Relaxed structures: I4/mmm Ca4Bi2O(001) on Fd-3m Si(111)

5 cells of Ca4Bi2O(001) on 9 of Si(111), with [1-10] along [1-21]; the film is strained by +3.5% and −0.4% in the plane and −0.6% along its normal. The learned potential PET-MAD placed the film on the substrate, for up to three pairs of terminations. DFT then relaxed up to 6 Å on each side of the interface, with the rest of the substrate held and the rest of the film rigid, and the same atoms of each slab alone.

The interface (30 Bi, 60 Ca, 9 H, 15 O and 144 Si atoms), relaxed in r2SCAN+rVV10:
258
Lattice="0 6.6516 0 -17.2813 -3.3258 0 0 0 61.44" pbc="T T F"
H -17.27 -3.32 6.651
H -15.35 0.006 6.651
H -11.509 0.006 6.651
H -7.669 0.006 6.651
H -3.829 0.006 6.651
H -13.43 3.332 6.651
H -9.589 3.332 6.651
H -5.749 3.332 6.651
H -1.909 3.332 6.651
Si -17.273 -3.322 8.145
Si -15.352 0.004 8.145
Si -11.512 0.004 8.145
Si -7.672 0.004 8.145
Si -3.832 0.004 8.145
Si -13.432 3.33 8.145
Si -9.592 3.33 8.145
Si -5.752 3.33 8.145
Si -1.911 3.33 8.145
Si -15.354 -2.215 8.901
Si -11.513 -2.215 8.901
Si -17.274 1.111 8.901
Si -13.433 1.111 8.901
Si -9.593 1.111 8.901
Si -5.753 1.111 8.901
Si -1.912 1.111 8.901
Si -7.673 4.437 8.901
Si -3.833 4.437 8.901
Si -15.352 -2.214 11.25
Si -11.512 -2.214 11.25
Si -17.272 1.112 11.25
Si -13.432 1.112 11.25
Si -9.591 1.112 11.25
Si -5.751 1.112 11.25
Si -1.911 1.112 11.25
Si -7.671 4.438 11.25
Si -3.831 4.438 11.25
Si -17.272 -1.106 12.029
Si -13.431 -1.106 12.029
Si -9.591 -1.106 12.029
Si -5.751 -1.106 12.029
Si -15.352 2.22 12.029
Si -11.511 2.22 12.029
Si -7.671 2.22 12.029
Si -3.831 2.22 12.029
Si -1.911 5.546 12.029
Si -13.441 -1.109 14.376
Si -9.601 -1.109 14.376
Si -5.76 -1.109 14.376
Si -15.361 2.217 14.376
Si -11.521 2.217 14.376
Si -7.681 2.217 14.376
Si -3.84 2.217 14.376
Si 0 2.217 14.376
Si -1.92 5.543 14.376
Si -15.361 0 15.16
Si -11.521 0 15.16
Si -7.681 0 15.16
Si -3.84 0 15.16
Si 0 0 15.16
Si -13.441 3.326 15.16
Si -9.601 3.326 15.16
Si -5.76 3.326 15.16
Si -1.92 3.326 15.16
Si -15.361 0 17.512
Si -11.521 0 17.512
Si -7.681 0 17.512
Si -3.84 0 17.512
Si 0 0 17.512
Si -13.441 3.326 17.512
Si -9.601 3.326 17.512
Si -5.76 3.326 17.512
Si -1.92 3.326 17.512
Si -15.361 -2.217 18.296
Si -11.521 -2.217 18.296
Si -13.441 1.109 18.296
Si -9.601 1.109 18.296
Si -5.76 1.109 18.296
Si -1.92 1.109 18.296
Si -7.681 4.434 18.296
Si -3.84 4.434 18.296
Si 0 4.434 18.296
Si -15.361 -2.217 20.647
Si -11.521 -2.217 20.647
Si -13.441 1.109 20.647
Si -9.601 1.109 20.647
Si -5.76 1.109 20.647
Si -1.92 1.109 20.647
Si -7.681 4.434 20.647
Si -3.84 4.434 20.647
Si 0 4.434 20.647
Si -13.441 -1.109 21.431
Si -9.601 -1.109 21.431
Si -5.76 -1.109 21.431
Si -15.361 2.217 21.431
Si -11.521 2.217 21.431
Si -7.681 2.217 21.431
Si -3.84 2.217 21.431
Si 0 2.217 21.431
Si -1.92 5.543 21.431
Si -13.441 -1.109 23.783
Si -9.601 -1.109 23.783
Si -5.76 -1.109 23.783
Si -15.361 2.217 23.783
Si -11.521 2.217 23.783
Si -7.681 2.217 23.783
Si -3.84 2.217 23.783
Si 0 2.217 23.783
Si -1.92 5.543 23.783
Si -15.361 0 24.567
Si -11.521 0 24.567
Si -7.681 0 24.567
Si -3.84 0 24.567
Si 0 0 24.567
Si -13.441 3.326 24.567
Si -9.601 3.326 24.567
Si -5.76 3.326 24.567
Si -1.92 3.326 24.567
Si -15.36 -0.003 26.928
Si -11.52 0.002 26.928
Si -7.66 0.012 26.926
Si -3.844 -0.014 26.92
Si 0 0.018 26.922
Si -13.44 3.326 26.921
Si -9.602 3.346 26.922
Si -5.756 3.314 26.92
Si -1.938 3.337 26.926
Si -15.344 -2.223 27.716
Si -11.539 -2.218 27.716
Si -13.441 1.119 27.721
Si -9.598 1.123 27.664
Si -5.729 1.106 27.744
Si -1.941 1.116 27.679
Si -7.66 4.442 27.68
Si -3.87 4.43 27.745
Si 0 4.447 27.665
Si -9.564 1.04 29.992
Si -1.898 1.045 30.016
Si -7.703 4.373 30.016
Si -0.038 4.364 29.992
Si -15.402 -2.241 30.084
Si -13.442 1.098 30.117
Si -5.787 1.123 30.139
Si -11.483 4.416 30.087
Si -3.816 4.448 30.14
Si -9.56 -1.138 30.81
Si -15.456 2.168 30.803
Si -11.427 2.172 30.804
Si -0.04 2.186 30.808
Si -13.445 -1.151 30.866
Si -7.742 2.196 30.857
Si -3.772 2.195 30.862
Si -5.831 5.523 30.863
Si -1.861 5.52 30.858
Ca -13.456 2.328 33.063
Ca -6.544 2.312 33.429
Ca -3.078 5.637 33.424
Ca -16.857 -0.972 33.584
Ca -10.055 -0.973 33.581
Bi -13.455 -1.002 33.689
Bi -6.485 -1.014 33.672
Bi -3.139 2.311 33.673
Bi -16.827 2.345 33.794
Bi -10.086 2.344 33.789
Ca -8.287 0.683 36.049
Ca -4.814 0.653 36.024
Ca -1.346 0.651 36.042
Ca -8.282 3.977 36.04
Ca -4.813 3.98 36.024
Ca -15.159 -2.693 36.056
O -16.919 -0.994 36.087
O -9.991 -0.994 36.084
Ca -15.159 0.7 36.062
Ca -11.752 0.699 36.061
O -6.553 2.319 36.083
Ca -11.752 3.959 36.056
Ca -1.341 4.01 36.051
O -3.077 5.645 36.087
O -13.455 2.325 36.291
Bi -13.454 -0.999 38.299
Bi -6.542 -0.999 38.299
Bi -16.911 2.327 38.299
Bi -9.998 2.327 38.299
Bi -3.086 2.327 38.299
Ca -16.913 -1.002 38.657
Ca -10 -1.002 38.657
Ca -13.457 2.324 38.657
Ca -6.544 2.324 38.657
Ca -3.088 5.65 38.657
Ca -13.458 -1 41.53
Ca -6.546 -1 41.53
Ca -16.915 2.326 41.53
Ca -10.002 2.326 41.53
Ca -3.09 2.326 41.53
Bi -16.915 -0.999 41.889
Bi -10.003 -0.999 41.889
Bi -13.459 2.327 41.889
Bi -6.546 2.327 41.889
Bi -3.09 5.653 41.889
Ca -15.185 -2.663 44.188
O -13.457 -0.998 44.187
O -6.545 -0.998 44.187
Ca -15.185 0.663 44.186
Ca -11.729 0.663 44.188
Ca -8.272 0.663 44.186
Ca -4.816 0.663 44.188
Ca -1.36 0.663 44.186
O -16.913 2.327 44.187
O -10.001 2.327 44.187
O -3.088 2.327 44.187
Ca -11.728 3.989 44.186
Ca -8.272 3.989 44.188
Ca -4.816 3.989 44.186
Ca -1.36 3.989 44.188
Bi -16.911 -0.999 46.485
Bi -9.998 -0.999 46.485
Bi -13.454 2.327 46.485
Bi -6.542 2.327 46.485
Bi -3.086 5.653 46.485
Ca -13.457 -1.002 46.844
Ca -6.544 -1.002 46.844
Ca -16.913 2.324 46.844
Ca -10 2.324 46.844
Ca -3.088 2.324 46.844
Ca -16.915 -1 49.717
Ca -10.002 -1 49.717
Ca -13.458 2.326 49.717
Ca -6.546 2.326 49.717
Ca -3.09 5.652 49.717
Bi -13.459 -0.999 50.076
Bi -6.546 -0.999 50.076
Bi -16.915 2.327 50.076
Bi -10.003 2.327 50.076
Bi -3.09 2.327 50.076
Ca -15.186 -2.664 52.372
O -16.915 -1 52.433
O -10.002 -1 52.433
Ca -15.186 0.662 52.373
Ca -11.73 0.662 52.372
Ca -8.274 0.662 52.373
Ca -4.817 0.662 52.372
Ca -1.361 0.662 52.373
O -13.458 2.326 52.433
O -6.546 2.326 52.433
Ca -11.73 3.988 52.373
Ca -8.274 3.987 52.372
Ca -4.818 3.988 52.373
Ca -1.361 3.988 52.372
O -3.089 5.652 52.433
Bi -13.459 -1 54.734
Bi -6.547 -1 54.734
Bi -16.916 2.326 54.734
Bi -10.003 2.326 54.734
Bi -3.091 2.326 54.734
Ca -16.911 -1.001 54.864
Ca -9.998 -1.001 54.864
Ca -13.455 2.325 54.864
Ca -6.542 2.325 54.864
Ca -3.086 5.65 54.864

The strained slab of I4/mmm Ca4Bi2O(001) alone (30 Bi, 60 Ca and 15 O atoms), relaxed in r2SCAN+rVV10:
105
Lattice="0 6.6516 0 -17.2813 -3.3258 0 0 0 34.56" pbc="T T F"
Ca -16.913 -1.006 6.588
Ca -10 -1.006 6.589
Ca -13.457 2.32 6.588
Ca -6.544 2.32 6.588
Ca -3.087 5.646 6.588
Bi -13.458 -1.006 6.753
Bi -6.544 -1.006 6.752
Bi -16.913 2.32 6.753
Bi -10.001 2.32 6.752
Bi -3.088 2.32 6.753
O -16.913 -1.006 9.037
O -10.001 -1.006 9.034
O -13.457 2.32 9.036
O -6.545 2.32 9.035
O -3.088 5.646 9.036
Ca -15.185 -2.668 9.086
Ca -15.186 0.657 9.086
Ca -11.729 0.657 9.085
Ca -8.273 0.657 9.085
Ca -4.816 0.657 9.086
Ca -1.36 0.657 9.086
Ca -11.729 3.982 9.085
Ca -8.272 3.983 9.085
Ca -4.816 3.983 9.085
Ca -1.36 3.983 9.086
Bi -13.456 -1.004 11.397
Bi -6.544 -1.004 11.397
Bi -16.913 2.321 11.397
Bi -10 2.321 11.397
Bi -3.087 2.321 11.397
Ca -16.915 -1.007 11.756
Ca -10.002 -1.007 11.756
Ca -13.459 2.319 11.756
Ca -6.546 2.319 11.756
Ca -3.09 5.645 11.756
Ca -13.46 -1.006 14.628
Ca -6.548 -1.006 14.628
Ca -16.916 2.32 14.628
Ca -10.004 2.32 14.628
Ca -3.091 2.32 14.628
Bi -16.917 -1.004 14.987
Bi -10.005 -1.004 14.987
Bi -13.461 2.321 14.987
Bi -6.548 2.321 14.987
Bi -3.092 5.647 14.987
Ca -15.187 -2.668 17.287
O -13.459 -1.004 17.286
O -6.547 -1.004 17.286
Ca -15.187 0.658 17.285
Ca -11.73 0.657 17.287
Ca -8.274 0.658 17.285
Ca -4.818 0.657 17.287
Ca -1.361 0.658 17.285
O -16.915 2.322 17.286
O -10.003 2.322 17.286
O -3.09 2.322 17.286
Ca -11.73 3.984 17.285
Ca -8.274 3.983 17.287
Ca -4.818 3.984 17.285
Ca -1.362 3.983 17.287
Bi -16.913 -1.005 19.584
Bi -10 -1.004 19.584
Bi -13.456 2.321 19.584
Bi -6.544 2.321 19.584
Bi -3.087 5.647 19.584
Ca -13.459 -1.007 19.943
Ca -6.546 -1.007 19.943
Ca -16.915 2.319 19.943
Ca -10.002 2.319 19.943
Ca -3.09 2.319 19.943
Ca -16.916 -1.006 22.815
Ca -10.004 -1.006 22.815
Ca -13.46 2.32 22.815
Ca -6.548 2.32 22.815
Ca -3.091 5.646 22.815
Bi -13.461 -1.004 23.174
Bi -6.548 -1.004 23.174
Bi -16.917 2.321 23.174
Bi -10.005 2.321 23.174
Bi -3.092 2.321 23.174
Ca -15.188 -2.67 25.471
O -16.916 -1.006 25.532
O -10.004 -1.006 25.532
Ca -15.188 0.657 25.471
Ca -11.732 0.656 25.471
Ca -8.276 0.657 25.471
Ca -4.819 0.656 25.471
Ca -1.363 0.657 25.471
O -13.46 2.32 25.532
O -6.548 2.32 25.532
Ca -11.732 3.983 25.471
Ca -8.275 3.982 25.471
Ca -4.819 3.983 25.471
Ca -1.363 3.982 25.471
O -3.091 5.646 25.532
Bi -13.461 -1.005 27.833
Bi -6.549 -1.005 27.833
Bi -16.918 2.321 27.833
Bi -10.005 2.321 27.833
Bi -3.092 2.321 27.833
Ca -16.913 -1.007 27.962
Ca -10 -1.007 27.962
Ca -13.456 2.319 27.962
Ca -6.544 2.319 27.962
Ca -3.088 5.645 27.962
